Relaxed structures: CdZn4O5

In CdZn4O5, every Zn atom was replaced by Mg, Cu or Sn. Each began in the structure of CdZn4O5, and the atoms and the lattice relaxed within its symmetry.

CdZn4O5 (I-4m2), relaxed in PBEsol (our DFT code):
{"group": "I-4m2", "cell": {"a": 3.269, "c": 23.441}, "sites": [["Cd", "2a", 0, 0, 0], ["O", "2c", 0, 0.5, 0.25], ["O", "4f", 0, 0.5, 0.0613], ["O", "4f", 0, 0.5, 0.6556], ["Zn", "4e", 0, 0, 0.2027], ["Zn", "4e", 0, 0, 0.3917]]}

CdZn4O5 (I-4m2), relaxed in r2SCAN0 (our DFT code):
{"group": "I-4m2", "cell": {"a": 3.261, "c": 23.336}, "sites": [["Cd", "2a", 0, 0, 0], ["O", "2c", 0, 0.5, 0.25], ["O", "4f", 0, 0.5, 0.061], ["O", "4f", 0, 0.5, 0.6556], ["Zn", "4e", 0, 0, 0.2028], ["Zn", "4e", 0, 0, 0.3916]]}

CdZn4O5 (I-4m2), relaxed in LDA (CP2K):
{"group": "I-4m2", "cell": {"a": 3.243, "c": 23.314}, "sites": [["Cd", "2a", 0, 0, 0], ["O", "2c", 0, 0.5, 0.25], ["O", "4f", 0, 0.5, 0.0618], ["O", "4f", 0, 0.5, 0.6558], ["Zn", "4e", 0, 0, 0.2028], ["Zn", "4e", 0, 0, 0.3914]]}

CdMg4O5 (I-4m2), relaxed in r2SCAN0 (our DFT code):
{"group": "I-4m2", "cell": {"a": 3.269, "c": 23.281}, "sites": [["Cd", "2a", 0, 0, 0], ["Mg", "4e", 0, 0, 0.2027], ["Mg", "4e", 0, 0, 0.3921], ["O", "2c", 0, 0.5, 0.25], ["O", "4f", 0, 0.5, 0.0612], ["O", "4f", 0, 0.5, 0.6554]]}

CdMg4O5 (I-4m2), relaxed in HSE06 (our DFT code):
{"group": "I-4m2", "cell": {"a": 3.292, "c": 23.368}, "sites": [["Cd", "2a", 0, 0, 0], ["Mg", "4e", 0, 0, 0.2027], ["Mg", "4e", 0, 0, 0.3922], ["O", "2c", 0, 0.5, 0.25], ["O", "4f", 0, 0.5, 0.0612], ["O", "4f", 0, 0.5, 0.6553]]}

CdMg4O5 (I-4m2), relaxed in LDA (CP2K):
{"group": "I-4m2", "cell": {"a": 3.279, "c": 23.291}, "sites": [["Cd", "2a", 0, 0, 0], ["Mg", "4e", 0, 0, 0.2026], ["Mg", "4e", 0, 0, 0.3925], ["O", "2c", 0, 0.5, 0.25], ["O", "4f", 0, 0.5, 0.0609], ["O", "4f", 0, 0.5, 0.6552]]}

CdCu4O5 (I-4m2), relaxed in PBEsol (our DFT code):
{"group": "I-4m2", "cell": {"a": 3.274, "c": 22.189}, "sites": [["Cd", "2a", 0, 0, 0], ["Cu", "4e", 0, 0, 0.2034], ["Cu", "4e", 0, 0, 0.388], ["O", "2c", 0, 0.5, 0.25], ["O", "4f", 0, 0.5, 0.0647], ["O", "4f", 0, 0.5, 0.6577]]}

CdCu4O5 (I-4m2), relaxed in r2SCAN (our DFT code):
{"group": "I-4m2", "cell": {"a": 3.33, "c": 21.607}, "sites": [["Cd", "2a", 0, 0, 0], ["Cu", "4e", 0, 0, 0.2033], ["Cu", "4e", 0, 0, 0.3873], ["O", "2c", 0, 0.5, 0.25], ["O", "4f", 0, 0.5, 0.0653], ["O", "4f", 0, 0.5, 0.658]]}

CdCu4O5 (I-4m2), relaxed in LDA (CP2K):
{"group": "I-4m2", "cell": {"a": 3.257, "c": 22.073}, "sites": [["Cd", "2a", 0, 0, 0], ["Cu", "4e", 0, 0, 0.2035], ["Cu", "4e", 0, 0, 0.3881], ["O", "2c", 0, 0.5, 0.25], ["O", "4f", 0, 0.5, 0.0648], ["O", "4f", 0, 0.5, 0.6577]]}

CdSn4O5 (I-4m2), held on the lattice of CdZn4O5, relaxed in PBEsol (our DFT code):
{"group": "I-4m2", "cell": {"a": 3.269, "c": 23.437}, "sites": [["Cd", "2a", 0, 0, 0], ["O", "2c", 0, 0.5, 0.25], ["O", "4f", 0, 0.5, 0.0501], ["O", "4f", 0, 0.5, 0.6463], ["Sn", "4e", 0, 0, 0.1988], ["Sn", "4e", 0, 0, 0.4033]]}

CdSn4O5 (I-4m2), held on the lattice of CdZn4O5, relaxed in r2SCAN (our DFT code):
{"group": "I-4m2", "cell": {"a": 3.275, "c": 23.462}, "sites": [["Cd", "2a", 0, 0, 0], ["O", "2c", 0, 0.5, 0.25], ["O", "4f", 0, 0.5, 0.0509], ["O", "4f", 0, 0.5, 0.6461], ["Sn", "4e", 0, 0, 0.1991], ["Sn", "4e", 0, 0, 0.4026]]}

CdSn4O5 (I-4m2), held on the lattice of CdZn4O5, relaxed in HSE06 (our DFT code):
{"group": "I-4m2", "cell": {"a": 3.29, "c": 23.48}, "sites": [["Cd", "2a", 0, 0, 0], ["O", "2c", 0, 0.5, 0.25], ["O", "4f", 0, 0.5, 0.0512], ["O", "4f", 0, 0.5, 0.6456], ["Sn", "4e", 0, 0, 0.1991], ["Sn", "4e", 0, 0, 0.4028]]}

CdSn4O5 (I-4m2), held on the lattice of CdZn4O5, relaxed in LDA (CP2K):
{"group": "I-4m2", "cell": {"a": 3.243, "c": 23.31}, "sites": [["Cd", "2a", 0, 0, 0], ["O", "2c", 0, 0.5, 0.25], ["O", "4f", 0, 0.5, 0.0519], ["O", "4f", 0, 0.5, 0.6442], ["Sn", "4e", 0, 0, 0.1989], ["Sn", "4e", 0, 0, 0.4033]]}
